Relaxed structures: amorphous SiO2/HfO2 with an oxide layer of 50% Al and 50% Tb

Each slab has the added oxide between SiO2 below and HfO2 above. Learned potentials melted, quenched and relaxed it. DFT then relaxed only its middle, for up to 12 steps.

A slab (Al4Hf24O108Si24Tb4), relaxed in r2SCAN:
164
Lattice="10.5 0 0 0 10.5 0 0 0 29" pbc="T T F"
O 6.974 1.133 5.434
O 4.211 0.313 5.615
O 9.504 0.503 5.624
O 8.792 3.213 5.624
O 1.548 0.157 5.659
Si 8.408 1.641 6.023
O 10.424 8.464 6.152
Si 5.689 0.572 6.285
Si 2.854 0.858 6.331
O 9.564 5.928 6.272
Si 0.152 10.073 6.318
O 3.076 2.492 6.406
Si 8.686 4.574 6.569
O 7.142 5.053 6.551
O 6.045 9.573 6.779
Si 9.586 7.378 7.049
O 8.088 7.968 7.149
O 4.683 4.481 7.168
O 5.433 1.809 7.322
Si 4.251 2.934 7.467
Si 5.97 5.375 7.615
O 8.391 1.663 7.658
O 5.741 6.997 7.694
Si 6.633 8.383 7.692
O 2.651 0.529 7.941
O 0.504 2.255 7.996
O 0.215 10.229 7.953
O 9.149 4.119 8.063
Si 9.465 2.589 8.46
Si 1.196 0.878 8.575
O 10.138 7.206 8.583
O 3.826 2.789 9.007
O 6.43 4.784 9.05
O 6.766 9.087 9.134
O 9.571 2.477 10.076
O 3.818 5.011 10.108
O 1.211 0.943 10.177
Si 10.263 7.498 10.155
Si 3.18 3.528 10.29
Si 5.408 5.316 10.264
O 1.586 3.491 10.414
O 5.394 6.894 10.437
O 1.213 8.192 10.537
O 8.976 8.421 10.508
Si 7.545 9.125 10.569
Si 0.522 2.3 10.848
O 10.117 6.137 11.017
O 7.864 0.104 11.155
O 6.315 2.099 11.382
O 3.745 8.765 11.429
O 3.838 2.933 11.669
O 5.868 4.631 11.684
Si 5.092 7.842 11.722
O 6.538 8.586 11.734
Si 2.152 8.619 11.796
Si 7.063 0.956 12.245
Si 5.356 3.124 12.156
O 0.347 2.186 12.395
Si 9.909 6.076 12.637
O 1.282 9.753 12.688
O 5.859 0.196 13.08
O 8.436 5.624 13.067
O 4.964 7.037 13.119
O 2.124 7.604 13.083
O 0.662 5.214 13.226
O 10.075 7.596 13.182
O 7.984 1.552 13.442
O 5.737 3.187 13.73
Si 0.661 8.634 13.79
Tb 6.526 5.369 13.905
O 3.618 1.182 14.231
Tb 10.286 1.26 14.184
Si 4.927 0.333 14.403
O 2.59 3.756 14.553
Si 1.206 4.575 14.601
O 9.945 9.602 14.577
Al 7.089 2.309 14.845
Tb 3.456 7.462 14.882
O 0.036 3.508 14.993
O 4.726 9.322 14.976
O 7.604 3.968 15.273
O 1.317 8.363 15.315
Al 2.863 2.251 15.359
O 5.848 1.139 15.542
O 1.504 5.75 15.722
O 5.473 6.625 15.718
Tb 6.746 8.542 15.744
O 1.45 1.281 15.773
O 8.643 1.799 15.886
Al 9.148 3.574 15.992
O 8.688 7.573 16.037
Al 10.192 8.616 16.113
O 3.455 2.34 17.17
O 9.673 4.687 17.256
O 10.232 10.011 17.325
O 3.36 7.571 17.405
O 6.935 10.167 17.385
O 3.481 5.035 17.523
O 6.885 5.126 17.634
O 0.03 7.434 17.614
O 3.401 10.346 17.575
Hf 1.778 6.225 17.673
O 6.76 7.618 17.719
Hf 1.595 0.939 17.751
Hf 5.156 0.979 17.771
O 10.336 2.137 17.797
O 6.858 2.25 17.763
Hf 8.529 6.331 17.802
Hf 8.58 1.026 17.866
Hf 5.135 6.193 17.85
Hf 3.374 3.583 18.989
O 1.468 4.728 18.994
Hf 3.369 8.883 19.05
Hf 6.885 3.722 19.148
Hf 10.241 3.655 19.119
Hf 10.394 8.832 19.132
Hf 6.899 8.976 19.174
O 1.548 9.978 19.233
O 5.18 10.037 19.269
O 8.653 10.047 19.343
O 1.795 2.203 19.445
O 4.94 2.182 19.446
O 5.103 4.724 19.369
O 8.618 4.845 19.478
O 1.707 7.458 19.516
O 5.014 7.477 19.523
O 8.64 7.504 19.497
O 8.582 2.26 19.573
O 3.355 3.367 21.204
O 6.867 3.365 21.206
O 10.363 3.366 21.207
O 3.359 8.614 21.198
O 6.867 8.614 21.2
O 10.362 8.615 21.2
O 3.358 0.838 21.398
O 6.863 0.837 21.396
O 10.36 0.838 21.401
O 3.361 6.087 21.399
O 6.859 6.085 21.395
O 10.359 6.086 21.399
Hf 1.609 1.954 21.69
Hf 5.11 1.951 21.683
Hf 8.612 1.955 21.688
Hf 1.609 7.201 21.681
Hf 5.111 7.201 21.683
Hf 8.61 7.203 21.681
Hf 3.359 4.615 22.79
Hf 6.86 4.617 22.789
Hf 10.359 4.616 22.792
Hf 3.359 9.862 22.785
Hf 6.862 9.866 22.785
Hf 10.36 9.863 22.787
O 1.609 0.509 23.216
O 5.111 0.51 23.208
O 8.61 0.512 23.215
O 1.612 3.319 23.166
O 5.107 3.32 23.154
O 8.615 3.32 23.165
O 1.608 5.762 23.213
O 5.111 5.763 23.216
O 8.606 5.764 23.213
O 1.612 8.566 23.155
O 5.111 8.569 23.154
O 8.613 8.569 23.157

A slab (Al4Hf24O108Si24Tb4), relaxed in r2SCAN:
164
Lattice="10.5 0 0 0 10.5 0 0 0 29" pbc="T T F"
O 3.003 5.303 5.234
O 2.218 7.992 5.268
O 0.328 6.162 5.468
O 0.389 10.054 5.505
O 3.007 0.001 5.797
O 3.948 2.685 5.788
Si 1.937 6.441 5.772
O 8.006 0.011 5.926
O 5.602 4.932 6.014
O 9.13 8.247 5.994
Si 1.809 9.397 6.03
Si 4.059 4.326 6.08
O 8.254 5.712 6.232
Si 9.542 6.713 6.346
Si 9.46 9.825 6.288
Si 3.913 1.186 6.507
O 5.473 0.71 6.663
Si 6.841 5.403 7.012
Si 6.946 0.243 7.169
O 2.064 6.485 7.398
O 3.537 4.511 7.561
O 1.465 8.93 7.593
O 6.519 6.773 7.835
O 9.767 10.467 7.779
O 10.076 6.903 7.872
O 3.166 1.264 7.952
O 6.835 9.361 8.039
O 7.665 1.368 8.12
O 7.048 4.171 8.067
Si 1.074 7.456 8.233
Si 9.141 1.09 8.795
Si 6.793 7.977 8.894
O 10.055 2.446 9.03
Si 3.307 4.327 9.114
O 3.998 9.78 9.249
O 2.109 3.225 9.278
Si 3.118 0.629 9.398
Si 6.394 3.928 9.576
O 4.791 4.036 9.64
O 1.284 7.772 9.726
O 5.533 7.975 9.934
O 1.701 0.159 9.984
O 2.839 5.606 9.989
O 7.911 7.511 10.008
Si 0.708 3.093 10.088
O 8.892 0.345 10.267
O 6.556 2.44 10.272
O 3.928 1.593 10.442
O 7.016 5.049 10.539
Si 4.76 9.222 10.568
O 0.57 4.603 10.759
Si 5.435 1.528 11.027
Hf 1.655 9.044 11.132
O 5.781 10.432 11.051
Si 1.819 5.576 11.241
Si 7.585 6.404 11.213
O 0.948 2.2 11.405
O 3.621 8.858 11.661
O 10.21 9.089 11.824
Si 9.09 10.282 11.783
O 1.345 6.979 11.852
O 8.893 6.101 12.044
O 6.478 6.884 12.372
O 5.324 2.117 12.552
O 2.669 5.133 12.592
O 9.622 0.997 12.73
O 7.904 9.692 12.72
Si 0.683 1.443 12.797
O 1.616 0.088 12.952
Tb 10.21 7.167 13.211
Si 4.758 1.6 13.95
Si 2.895 6.089 13.915
Si 6.007 6.911 13.909
O 4.423 0.004 14.008
O 0.803 2.386 14.08
O 4.479 6.445 14.085
O 2.091 7.494 14.196
Al 7.879 9.139 14.338
O 6.179 8.499 14.438
O 3.59 2.437 14.627
Tb 2.501 9.559 14.656
O 10.067 5.693 14.885
O 8.977 7.978 14.905
O 6.017 1.477 15.034
O 6.926 6.051 14.958
O 2.418 5.085 15.098
Al 5.701 10.095 15.244
Tb 0.038 3.726 15.45
Al 3.132 3.664 15.729
O 7.505 10.06 15.867
Hf 8.598 6.278 16.042
O 8.47 4.116 16.326
O 1.084 9.854 16.307
Tb 6.64 3.039 16.443
O 4.557 9.704 16.524
O 4.649 4.015 16.595
O 1.759 3.476 16.916
O 8.528 7.804 17.606
O 10.268 5.821 17.838
Hf 8.229 9.882 17.783
O 6.352 1.185 17.928
O 6.008 6.513 17.925
O 9.747 1.021 18.045
O 2.928 6.104 18.095
Hf 0.918 10.213 18.142
O 2.828 0.659 18.307
Hf 4.721 5.061 18.291
Hf 4.748 10.285 18.338
Hf 1.352 4.759 18.434
O 6.316 3.799 18.765
O 1.407 8.402 18.892
O 6.675 9.391 18.941
O 9.664 9.307 19.134
O 3.289 3.816 19.235
Hf 9.843 7.301 19.243
O 4.341 8.674 19.436
O 0.674 3.142 19.474
Hf 6.334 7.48 19.563
Hf 2.607 2.082 19.726
Hf 6.441 2.139 19.703
Hf 2.844 7.355 19.666
Al 9.972 1.796 19.752
O 4.629 1.205 20.092
O 8.233 1.393 20.13
O 1.113 6.118 20.129
O 8.108 6.579 20.095
O 0.97 0.809 20.176
O 4.685 6.188 20.163
O 2.849 2.2 21.805
O 6.346 2.2 21.802
O 9.847 2.202 21.802
O 2.85 7.447 21.789
O 9.856 7.448 21.786
O 6.353 7.451 21.788
O 2.853 4.918 21.988
O 6.351 4.921 21.98
O 9.851 4.92 21.986
O 2.851 10.172 21.993
O 6.35 10.174 21.996
O 9.852 10.174 21.99
Hf 1.101 0.789 22.284
Hf 4.6 0.789 22.288
Hf 8.102 0.789 22.285
Hf 1.103 6.035 22.268
Hf 4.601 6.037 22.267
Hf 8.102 6.038 22.267
Hf 2.852 3.453 23.387
Hf 6.351 3.456 23.382
Hf 9.849 3.454 23.384
Hf 2.851 8.696 23.376
Hf 6.352 8.698 23.378
Hf 9.853 8.697 23.374
O 1.101 7.399 23.744
O 4.605 7.404 23.74
O 8.104 7.405 23.74
O 1.097 2.155 23.759
O 4.602 2.158 23.762
O 8.099 2.16 23.758
O 1.101 4.598 23.802
O 4.603 4.602 23.802
O 8.098 4.604 23.8
O 1.101 9.841 23.806
O 4.598 9.845 23.811
O 8.104 9.846 23.806

A slab (Al4Hf24O108Si24Tb4), relaxed in r2SCAN:
164
Lattice="10.5 0 0 0 10.5 0 0 0 29" pbc="T T F"
O 5.545 3.432 5.429
O 0.218 3.483 5.425
O 7.656 1.917 5.498
O 2.867 2.865 5.463
O 0.972 0.906 5.561
O 0.403 8.743 5.618
O 8.999 10.304 5.618
O 10.279 6.094 5.735
O 8.203 4.44 5.834
Si 1.363 2.436 5.952
Si 7.058 3.302 6.046
O 2.228 7.192 6.148
Si 0.024 10.211 6.139
Si 9.795 4.607 6.185
Si 4.264 2.882 6.309
Si 7.805 0.562 6.363
Si 0.621 7.326 6.358
O 6.435 10.212 6.359
O 4.045 9.175 6.608
O 4.459 1.349 6.838
Si 5.028 10.358 7.141
Si 3.308 7.849 7.157
O 4.31 6.599 7.447
O 1.403 2.57 7.573
O 6.815 3.069 7.617
O 4.238 3.925 7.566
O 10.083 4.404 7.797
O 0.079 10.281 7.777
O 8.265 0.832 7.908
O 0.199 7.421 7.943
O 2.075 5.135 7.978
Si 3.682 5.298 8.2
Si 1.043 3.939 8.373
O 2.537 8.238 8.545
O 5.268 10.115 8.72
Si 9.358 0.05 8.829
O 8.773 9.062 9.106
Si 6.862 3.191 9.203
Si 1.083 8.121 9.189
O 6.133 4.615 9.499
O 7.59 6.718 9.656
O 8.375 3.352 9.795
O 3.75 5.649 9.797
O 6.017 2.065 9.963
O 1.122 3.564 9.954
O 0.972 9.54 10.033
O 9.728 0.847 10.155
Si 8.014 8.183 10.195
Si 5.239 9.489 10.213
O 4.251 8.234 10.393
Si 6.787 5.62 10.541
O 1.008 7.112 10.452
O 6.727 9.001 10.69
O 9.906 5.332 11.015
Si 4.087 6.722 10.954
Si 0.413 0.165 11.06
O 4.797 0.134 11.231
Si 8.934 4.042 11.161
Si 5.381 1.658 11.417
O 5.675 6.402 11.396
O 9.063 7.838 11.396
O 1.429 1.382 11.478
Si 0.993 2.996 11.49
Si 10.356 6.777 11.534
O 7.59 4.815 11.719
O 9.89 2.992 11.908
O 4.163 2.469 12.011
O 3.382 6.621 12.358
O 10.354 10.051 12.404
O 6.625 1.61 12.453
O 1.822 3.625 12.698
O 0.158 7.019 13.105
Tb 5.886 7.02 13.613
Tb 2.998 1.825 13.704
Hf 9.626 8.75 13.658
O 7.652 8.586 13.766
Si 6.652 1.906 14.064
Tb 2.798 5.333 14.053
O 7.444 3.276 14.32
O 5.032 5.085 14.257
O 5.013 8.841 14.475
O 5.086 2.054 14.614
O 7.245 0.623 14.813
Al 6.626 9.517 14.906
Al 6.608 4.63 15.015
O 7.272 6.218 15.122
O 2.932 3.403 15.25
O 10.178 9.738 15.199
O 2.616 10.174 15.251
O 2.761 7.059 15.352
Al 3.559 8.663 15.503
Al 4.556 3.111 15.985
O 6.061 3.923 16.53
O 6.8 8.958 16.515
Hf 1.07 10.237 16.533
O 1.095 1.726 17.047
O 1.081 5.054 17.209
O 1.201 8.349 17.231
O 3.888 8.355 17.211
O 3.883 2.107 17.252
Tb 7.729 6.935 17.274
O 8.914 1.528 17.448
O 8.659 4.842 17.434
O 3.662 4.962 17.375
O 9.086 8.678 17.512
Hf 2.181 3.342 17.63
Hf 2.351 6.706 17.56
O 6.398 1.375 17.718
Hf 7.598 3.108 17.838
Hf 7.721 10.276 17.797
O 5.981 6.679 18.545
O 0.815 10.307 18.684
Hf 10.135 5.063 18.891
Hf 10.285 1.532 18.956
Hf 4.824 1.581 18.96
Hf 4.887 5.059 18.988
Hf 4.832 8.532 18.965
Hf 10.37 8.459 18.987
O 0.834 3.313 19.128
O 0.929 6.697 19.101
O 6.395 9.659 19.087
O 6.097 3.446 19.158
O 3.51 3.265 19.423
O 3.546 6.772 19.382
O 8.907 6.761 19.365
O 3.797 10.337 19.381
O 8.832 3.245 19.454
O 8.924 10.368 19.484
O 4.761 1.538 21.079
O 10.012 1.539 21.081
O 4.764 5.04 21.081
O 10.014 5.04 21.082
O 4.763 8.538 21.081
O 10.013 8.539 21.08
O 2.234 1.537 21.275
O 7.485 1.536 21.274
O 2.234 5.035 21.276
O 7.485 5.036 21.276
O 2.235 8.534 21.276
O 7.485 8.536 21.276
Hf 3.348 3.285 21.564
Hf 8.6 3.285 21.564
Hf 3.35 6.786 21.566
Hf 8.599 6.787 21.565
Hf 3.348 10.286 21.564
Hf 8.598 10.286 21.563
Hf 0.763 1.534 22.664
Hf 6.012 1.534 22.665
Hf 0.763 5.034 22.667
Hf 6.013 5.034 22.666
Hf 0.763 8.533 22.666
Hf 6.013 8.534 22.665
O 4.717 3.288 23.036
O 9.966 3.288 23.038
O 4.716 6.788 23.04
O 9.966 6.79 23.041
O 4.716 10.29 23.037
O 9.967 10.288 23.038
O 1.909 3.284 23.09
O 7.159 3.284 23.089
O 1.908 6.782 23.089
O 7.157 6.784 23.088
O 1.908 10.284 23.087
O 7.158 10.284 23.087

A slab (Al4Hf24O108Si24Tb4), relaxed in r2SCAN:
164
Lattice="10.5 0 0 0 10.5 0 0 0 29" pbc="T T F"
O 1.528 5.65 5.441
O 10.086 7.745 5.54
O 2.357 2.89 5.642
O 7.409 8.107 5.628
O 4.692 8.739 5.581
O 2.846 0.21 5.689
O 0.362 1.265 5.716
O 3.949 4.829 6.066
Si 0.961 7.053 6.122
O 2.122 8.178 6.06
O 8.904 10.155 6.11
Si 1.901 1.433 6.204
Si 2.369 4.428 6.195
O 8.444 2.309 6.341
Si 8.849 8.543 6.261
Si 3.306 9.261 6.288
O 6.804 4.389 6.354
Si 5.981 8.136 6.392
Si 9.491 1.085 6.561
Si 5.364 5.053 6.835
O 5.612 6.641 6.875
Si 8.04 3.655 7.165
O 9.398 4.539 7.417
O 0.579 6.617 7.639
O 1.598 4.3 7.651
O 6.166 9.104 7.699
O 1.927 1.31 7.837
O 8.875 8.168 7.835
O 3.611 9.394 7.887
O 9.86 1.13 8.149
Si 0.256 5.11 8.155
O 5.057 4.369 8.266
O 7.438 3.297 8.642
Si 4.966 9.235 8.778
Si 0.757 1.27 8.953
Si 6.084 3.742 9.383
Si 8.545 8.371 9.41
O 4.785 7.954 9.715
O 5.052 0.002 9.811
O 0.445 5.266 9.774
O 7.908 9.834 9.778
O 0.712 2.565 9.887
O 7.58 7.189 9.944
O 0.957 10.445 9.877
O 5.364 2.564 10.16
O 9.96 8.318 10.224
O 3.044 6.191 10.268
O 6.586 4.827 10.419
O 3.054 1.618 10.532
Si 4.625 1.271 10.736
Si 1.705 5.435 10.779
Si 4.182 7.154 10.958
Si 0.156 9.576 10.975
Si 1.837 2.513 11.052
Si 7.008 6.207 11.112
Si 7.96 0.052 11.258
O 2.236 4.034 11.363
O 7.632 1.579 11.507
O 5.493 6.606 11.736
O 9.554 10.486 11.725
O 1.247 6.278 12.14
O 3.382 7.921 12.146
O 1.081 9.007 12.159
O 4.817 1.074 12.336
O 1.142 1.788 12.299
O 7.207 9.528 12.287
O 7.879 5.999 12.399
Si 1.88 7.744 12.703
Tb 8.84 2.346 13.221
O 10.246 3.953 13.301
Si 1.648 1.782 13.84
Si 4.405 0.846 13.913
O 2.789 0.63 13.986
Tb 6.555 5.59 14.133
O 2.279 3.204 14.216
Hf 0.766 5.25 14.177
O 1.674 7.423 14.25
Hf 7.141 9.589 14.214
O 7.495 3.619 14.438
O 5.225 10.08 14.48
O 0.293 1.344 14.62
O 7.706 0.997 14.716
O 4.738 4.841 14.833
O 4.746 2.138 14.875
O 7.057 7.686 14.932
O 9.147 9.261 14.931
O 9.764 6.094 15.213
Al 3.521 3.77 15.416
Hf 6.621 2.349 15.771
O 1.991 5.04 15.77
Hf 0.086 10.299 15.899
Hf 8.75 7.55 16.055
Tb 1.99 7.332 16.463
O 1.881 9.724 16.452
O 3.469 3.211 17.157
O 7.392 3.389 17.282
O 10.116 8.564 17.269
O 6.526 1.056 17.37
O 9.995 0.677 17.508
O 3.484 6.149 17.506
O 7.791 6.518 17.454
O 0.411 3.359 17.59
O 0.536 6.096 17.662
Tb 9.1 4.636 17.808
O 4.026 0.24 17.922
O 7.457 9.23 17.866
Hf 2.052 4.53 17.962
Al 2.469 9.983 18.133
Al 5.765 10.122 18.199
Al 9.041 9.832 18.453
O 2.219 8.31 18.668
O 5.324 8.45 18.761
Hf 3.878 2.063 19.043
Hf 0.192 2.021 19.135
Hf 7.155 2.184 19.107
Hf 3.956 7.021 19.201
Hf 7.245 7.444 19.164
O 5.452 3.154 19.305
Hf 0.235 7.278 19.263
O 1.819 0.54 19.383
O 2.147 3.095 19.421
O 8.999 3.132 19.386
O 9.155 5.955 19.628
O 5.692 6.084 19.639
O 9.133 8.472 19.599
O 5.764 0.597 19.7
O 8.978 0.63 19.661
O 2.092 5.875 19.679
O 0.33 1.823 21.285
O 3.831 1.821 21.287
O 7.333 1.824 21.287
O 0.333 7.071 21.285
O 3.832 7.071 21.282
O 7.331 7.073 21.285
O 0.335 4.545 21.481
O 3.833 4.545 21.482
O 7.333 4.546 21.48
O 0.338 9.796 21.483
O 3.834 9.795 21.483
O 7.333 9.797 21.481
Hf 2.086 0.41 21.772
Hf 5.584 0.41 21.772
Hf 9.085 0.41 21.77
Hf 2.084 5.66 21.769
Hf 5.583 5.66 21.768
Hf 9.084 5.66 21.767
Hf 0.334 3.073 22.87
Hf 3.834 3.075 22.872
Hf 7.334 3.075 22.87
Hf 0.335 8.323 22.869
Hf 3.833 8.322 22.869
Hf 7.332 8.324 22.869
O 2.082 1.782 23.242
O 5.583 1.781 23.242
O 9.084 1.778 23.242
O 2.086 7.031 23.239
O 5.582 7.03 23.239
O 9.082 7.028 23.239
O 2.084 4.223 23.299
O 5.584 4.222 23.296
O 9.084 4.219 23.293
O 2.084 9.472 23.301
O 5.583 9.471 23.297
O 9.084 9.468 23.293

A slab (Al4Hf24O108Si24Tb4), relaxed in r2SCAN:
164
Lattice="10.5 0 0 0 10.5 0 0 0 29" pbc="T T F"
O 2.196 9.582 5.279
O 3.457 1.497 5.418
O 4.907 9.695 5.438
O 2.229 6.995 5.564
O 3.56 4.339 5.662
O 10.252 8.343 5.795
Si 3.481 10.419 5.849
Si 1.383 8.343 5.998
O 7.583 8.795 6.049
Si 3.714 2.834 6.348
Si 2.72 5.62 6.328
Si 6.082 9.27 6.514
O 9.355 0.16 6.634
O 10.402 2.577 6.559
O 1.267 4.969 6.649
Si 9.071 9.065 6.705
O 5.261 2.635 6.869
O 6.335 0.138 7.33
Si 0.986 3.529 7.323
Si 9.438 1.567 7.415
O 2.467 2.821 7.445
O 5.471 8.047 7.378
O 3.37 10.364 7.49
O 7.912 2.169 7.568
O 3.667 6.087 7.574
O 1.453 8.596 7.604
Si 6.341 1.71 7.685
O 9.073 8.654 8.294
Si 4.519 7.212 8.387
Si 2.511 9.425 8.508
O 0.241 3.894 8.696
O 10.253 1.353 8.809
O 9.43 6.233 9.035
O 3.45 8.221 9.098
O 5.858 1.773 9.188
O 5.396 6.44 9.472
Si 9.24 7.735 9.583
O 1.713 10.265 9.617
Si 10.227 5.008 9.784
Si 0.658 0.9 10.077
O 7.851 7.737 10.426
Si 5.951 0.991 10.578
O 1.555 2.148 10.628
O 1.084 5.51 10.616
O 10.391 8.167 10.581
O 6.906 10.148 10.679
O 9.059 4.428 10.829
O 4.505 0.56 11.029
Si 5.328 6.436 11.076
O 10.243 0.474 11.412
O 6.804 2.12 11.393
Si 7.108 8.737 11.436
O 3.766 6.102 11.472
O 6.536 5.449 11.552
O 5.615 7.989 11.623
Si 2.234 5.57 11.789
Si 8.025 4.921 12.011
Si 1.815 2.597 12.159
O 2.477 4.044 12.268
O 1.925 9.155 12.428
Tb 0.11 8.289 12.628
Tb 3.824 9.771 12.559
Si 10.055 1.156 12.908
Si 7.155 2.113 12.943
O 0.312 2.612 12.881
O 7.852 8.85 12.877
O 8.868 5.907 12.992
O 1.615 6.439 13.046
O 2.635 1.531 13.058
O 7.617 3.713 13.163
O 8.509 1.284 13.315
O 5.93 1.352 13.658
O 0.308 0.265 14.057
O 4.457 8.097 14.056
O 6.468 6.281 14.341
Al 1.885 0.98 14.557
O 3.794 5.537 14.658
Al 2.157 6.167 14.746
Si 4.933 6.635 14.684
O 3.373 0.047 14.989
Tb 8.345 5.235 14.971
Tb 7.149 8.455 14.953
Al 5.118 0.928 15.138
O 0.95 4.964 15.254
O 5.644 9.875 15.696
O 1.588 2.32 15.755
O 8.826 7.259 15.819
O 2.345 7.61 15.819
Al 3.999 8.892 15.756
O 9.453 3.284 15.893
Si 0.568 3.593 15.953
O 5.541 2.277 16.081
O 5.239 7.393 16.132
O 0.58 3.695 17.649
O 3.72 8.924 17.597
O 7.234 6.068 17.665
O 0.322 6.295 17.708
O 7.297 8.674 17.718
O 0.23 8.807 17.738
O 3.674 1.061 17.757
O 0.319 1.159 17.87
Hf 9.164 2.427 17.928
O 7.303 3.239 17.896
O 3.679 3.594 17.877
Hf 9.077 7.407 17.868
Hf 2.006 7.487 17.93
Hf 5.32 2.358 17.977
O 3.772 6.375 17.953
Hf 5.592 7.314 18.122
Hf 2.08 2.187 18.195
O 8.643 0.729 18.854
O 5.698 0.674 19.12
Hf 0.257 10.097 19.222
Hf 3.774 10.125 19.224
Hf 7.276 4.791 19.28
Hf 0.335 5 19.329
Hf 7.254 9.899 19.312
Hf 3.754 4.936 19.366
O 9.015 5.984 19.445
O 2.041 0.731 19.619
O 5.604 5.951 19.621
O 1.997 6.067 19.592
O 2.044 8.749 19.64
O 9.231 3.436 19.656
O 5.466 8.686 19.72
O 9.055 8.756 19.734
O 1.978 3.489 19.798
O 5.515 3.486 19.777
O 0.288 4.623 21.421
O 3.787 4.622 21.423
O 7.289 4.623 21.422
O 0.288 9.871 21.404
O 3.784 9.87 21.403
O 7.287 9.871 21.405
O 0.289 2.1 21.612
O 3.792 2.097 21.612
O 7.291 2.099 21.613
O 0.288 7.345 21.604
O 3.789 7.345 21.606
O 7.289 7.345 21.605
Hf 2.041 3.214 21.908
Hf 5.54 3.214 21.909
Hf 9.039 3.215 21.908
Hf 2.039 8.462 21.888
Hf 5.539 8.462 21.888
Hf 9.039 8.46 21.888
Hf 0.29 0.625 22.991
Hf 3.79 0.623 22.991
Hf 7.291 0.625 22.992
Hf 0.288 5.881 23.001
Hf 3.788 5.882 23.002
Hf 7.288 5.881 23.002
O 2.04 1.775 23.428
O 5.542 1.774 23.43
O 9.04 1.774 23.43
O 2.037 4.589 23.377
O 5.539 4.59 23.376
O 9.037 4.589 23.377
O 2.038 7.031 23.421
O 5.538 7.032 23.423
O 9.038 7.031 23.423
O 2.04 9.836 23.356
O 5.537 9.836 23.355
O 9.042 9.834 23.356

A slab (Al4Hf24O108Si24Tb4), relaxed in r2SCAN:
164
Lattice="10.5 0 0 0 10.5 0 0 0 29" pbc="T T F"
O 2.8 1.732 5.249
O 3.78 4.45 5.343
O 2.109 9.531 5.482
O 5.702 6.305 5.598
O 2.849 6.98 5.675
Si 3.501 2.99 6.032
Si 4.111 5.93 5.993
O 8.087 7.658 6.068
Si 2.239 0.499 6.18
Si 1.842 8.138 6.323
O 0.204 7.961 6.38
O 4.866 2.257 6.522
O 8.111 5.045 6.47
Si 7.133 6.383 6.47
O 0.777 1.049 6.607
O 9.102 10.183 6.585
Si 9.228 8.556 6.837
O 8.94 2.442 6.895
Si 9.775 1.052 7.194
O 2.535 3.349 7.296
O 3.264 0.193 7.461
Si 8.142 3.76 7.495
O 4.159 5.885 7.617
O 6.579 3.515 7.773
O 2.259 8.384 7.892
Si 5.511 2.351 7.996
O 6.653 6.576 8.012
O 4.837 8.443 8.026
O 8.918 8.432 8.428
Si 3.508 9.333 8.355
Si 5.133 6.892 8.46
O 6.283 1.079 8.642
O 9.939 0.973 8.814
Si 2.794 3.078 8.866
O 8.663 4.085 9.006
O 4.367 2.756 9.065
O 1.908 1.808 9.302
O 2.248 4.407 9.633
Si 8.324 8.639 9.91
O 3.693 9.728 9.895
Si 0.573 1.235 10.002
O 4.765 6.49 9.958
Si 6.943 0.902 10.124
O 8.022 10.204 10.173
Si 7.767 3.827 10.347
O 6.896 7.946 10.341
O 6.247 4.375 10.436
O 7.704 2.235 10.588
O 0.981 10.373 10.825
O 9.325 7.984 11.018
O 5.712 0.618 11.11
Si 2.302 5.206 11.054
Si 5.127 5.351 11.064
O 0.226 2.307 11.191
Si 4.404 10.198 11.272
O 2.369 6.754 11.378
O 8.568 4.639 11.455
O 3.791 4.626 11.596
O 0.803 4.91 11.749
Si 6.214 7.797 11.816
O 3.281 0.613 12.006
O 5.014 8.853 12.029
O 5.831 6.281 12.212
Si 1.783 10.444 12.272
Si 9.833 4.759 12.4
Si 9.123 7.758 12.612
Si 0.633 2.456 12.806
O 7.492 8.131 12.9
O 9.553 6.226 13.097
O 2.272 9.178 13.083
O 0.76 0.859 13.225
O 1.945 3.168 13.342
O 9.898 3.435 13.356
Tb 1.52 7.128 13.398
O 10.188 8.562 13.447
O 6.997 2.658 14.146
Al 6.859 8.749 14.646
O 5.787 10.159 14.66
Al 2.165 3.933 14.939
O 8.311 9.716 14.96
O 3.896 3.762 15.128
O 1.822 5.68 15.067
O 5.922 7.421 15.13
Hf 7.271 1.015 15.211
Hf 5.765 3.705 15.33
O 1.864 8.255 15.32
Tb 3.613 9.712 15.307
Tb 0.096 9.707 15.413
O 1.952 0.483 15.819
O 1.027 3.096 16.039
O 8.935 1.749 16.183
O 5.776 1.953 16.239
Al 9.84 3.239 16.526
O 8.825 4.623 16.95
Hf 2.009 6.96 16.889
O 6.229 4.669 17.002
O 3.756 8.347 17.019
O 10.489 8.004 17.052
Tb 5.473 6.847 17.176
O 7.344 0.011 17.519
O 0.01 0.099 17.53
O 3.533 5.688 17.451
O 7.562 7.543 17.522
O 3.87 0.473 17.647
Hf 1.739 1.364 17.594
O 0.632 5.603 17.696
Hf 9.262 6.543 17.788
Al 8.942 1.124 18.023
Hf 5.758 1.347 18.171
O 10.297 2.508 18.217
O 7.648 2.318 18.546
O 2.339 3.08 18.558
Hf 7.173 4.205 18.829
O 2.003 8.127 18.805
Hf 3.752 9.301 18.913
O 5.275 3.027 19.009
Hf 3.825 4.471 19.018
O 5.485 8.212 18.973
Hf 7.359 9.028 19.034
Hf 0.283 9.196 19.038
Hf 0.592 4.196 19.1
O 1.927 0.166 19.388
O 9.035 5.172 19.445
O 9.194 7.948 19.368
O 9.012 0.064 19.518
O 5.627 5.48 19.479
O 5.595 0.033 19.61
O 2.12 5.361 19.677
O 0.309 4.167 21.172
O 3.809 4.166 21.169
O 7.309 4.165 21.171
O 0.308 9.417 21.169
O 3.81 9.415 21.169
O 7.309 9.416 21.17
O 0.309 1.443 21.366
O 3.81 1.442 21.365
O 7.31 1.443 21.367
O 0.311 6.695 21.363
O 3.81 6.693 21.367
O 7.311 6.692 21.366
Hf 2.058 0.33 21.651
Hf 5.56 0.33 21.654
Hf 9.058 0.331 21.654
Hf 2.059 5.581 21.654
Hf 5.559 5.58 21.654
Hf 9.06 5.58 21.654
Hf 0.31 2.916 22.755
Hf 3.81 2.916 22.753
Hf 7.309 2.917 22.755
Hf 0.31 8.165 22.752
Hf 3.81 8.166 22.754
Hf 7.311 8.165 22.754
O 2.063 4.211 23.127
O 5.556 4.211 23.127
O 9.056 4.212 23.129
O 2.058 9.461 23.125
O 5.559 9.46 23.127
O 9.058 9.46 23.127
O 2.059 1.77 23.177
O 5.559 1.77 23.178
O 9.06 1.772 23.179
O 2.058 7.02 23.179
O 5.56 7.02 23.179
O 9.062 7.02 23.179
